Relaxed structures: Im-3m K(110) on Fm-3m K2S(111)

6 cells of K(110) on 5 of K2S(111), with [1-1-1] along [1-21]; the film is strained by +0.2% and −1.8% in the plane and +0.4% along its normal. The learned potential PET-MAD placed the film on the substrate, for up to three pairs of terminations. DFT then relaxed up to 6 Å on each side of the interface, with the rest of the substrate held and the rest of the film rigid, and the same atoms of each slab alone.

The interface (K74S25), relaxed in r2SCAN+rVV10:
99
Lattice="0 9.0208 0 -13.0204 -4.5104 0 0 0 46.08" pbc="T T F"
K -10.413 -3.002 6.627
K -13.017 1.509 6.627
K -7.809 1.509 6.627
K -2.6 1.509 6.627
K -5.205 6.019 6.627
S -13.014 -1.498 7.678
S -7.806 -1.498 7.678
S -10.41 3.012 7.678
S -5.202 3.012 7.678
S -2.598 7.523 7.678
K -13.01 -4.501 8.759
K -10.406 0.009 8.759
K -5.197 0.009 8.759
K -7.801 4.52 8.759
K -2.593 4.52 8.759
K -7.817 -1.505 10.879
K -10.421 3.005 10.879
K -5.213 3.005 10.879
K -0.004 3.005 10.879
K -2.608 7.516 10.879
S -10.416 0 11.921
S -5.208 0 11.921
S 0 0 11.921
S -7.812 4.51 11.921
S -2.604 4.51 11.921
K -10.416 -3.007 12.984
K -7.812 1.503 12.984
K -2.604 1.504 12.984
K -5.208 6.014 12.984
K 0 6.014 12.984
K -10.416 0 15.111
K -5.208 0 15.111
K 0 0 15.111
K -7.812 4.51 15.111
K -2.604 4.51 15.111
S -10.416 -3.007 16.174
S -7.812 1.503 16.174
S -2.604 1.504 16.174
S -5.208 6.014 16.174
S 0 6.014 16.174
K -7.812 -1.503 17.237
K -10.416 3.007 17.237
K -5.208 3.007 17.237
K 0 3.007 17.237
K -2.604 7.517 17.237
K -10.416 -3.007 19.363
K -7.812 1.503 19.363
K -2.604 1.504 19.363
K -5.208 6.014 19.363
K 0 6.014 19.363
S -7.812 -1.503 20.426
S -10.416 3.007 20.426
S -5.208 3.007 20.426
S 0 3.007 20.426
S -2.604 7.517 20.426
K -10.413 0.009 21.473
K -5.2 0 21.465
K -7.824 4.519 21.472
K -2.602 4.511 21.461
K -0.002 9.001 21.479
K -13.01 -1.559 23.594
K -7.828 -1.482 23.6
K -10.434 3.027 23.622
K -5.193 3.023 23.579
K -2.591 7.506 23.605
S -5.164 0.033 24.647
S -2.647 4.487 24.641
S -10.363 0.019 24.664
S -7.854 4.575 24.66
S -0.013 8.932 24.692
K -7.713 1.597 25.445
K -5.249 6.062 25.471
K -2.533 1.514 25.646
K -0.012 5.825 25.578
K -10.515 -2.978 25.705
K -5.114 0.023 28.027
K -9.832 0.408 27.983
K -0.201 8.339 28.024
K -3.186 4.513 28.074
K -7.932 4.734 28.079
K -12.738 -1.582 29.622
K -6.339 2.38 31.691
K -10.632 3.813 31.774
K -5.897 6.729 31.77
K -2.284 0.945 32.021
K -1.585 5.668 32.111
K -9.907 -0.703 32.308
K -12.569 -2.101 35.74
K -3.889 -0.598 35.74
K -8.229 0.906 35.74
K -12.569 2.409 35.74
K -3.889 3.913 35.74
K -8.229 5.416 35.74
K -10.398 -0.599 39.499
K -1.717 0.904 39.499
K -6.057 2.408 39.499
K -10.398 3.911 39.499
K -1.717 5.415 39.499
K -6.057 6.918 39.499

The strained slab of Im-3m K(110) alone (K24), relaxed in r2SCAN+rVV10:
24
Lattice="0 9.0208 0 -13.0204 -4.5104 0 0 0 25.6" pbc="T T F"
K -12.391 -2.343 7.213
K -3.737 -0.829 7.22
K -8.061 0.726 7.173
K -12.414 2.182 7.202
K -3.699 3.682 7.21
K -8.044 5.243 7.2
K -10.445 -0.526 10.937
K -1.776 0.968 10.938
K -6.098 2.464 10.94
K -10.45 3.995 10.937
K -1.762 5.468 10.947
K -6.093 -2.045 10.975
K -12.6 -2.085 14.668
K -3.92 -0.581 14.668
K -8.26 0.922 14.668
K -12.6 2.426 14.668
K -3.92 3.929 14.668
K -8.26 5.433 14.668
K -6.088 -2.086 18.427
K -10.428 -0.583 18.427
K -1.748 0.921 18.427
K -6.088 2.425 18.427
K -10.428 3.928 18.427
K -1.748 5.431 18.427
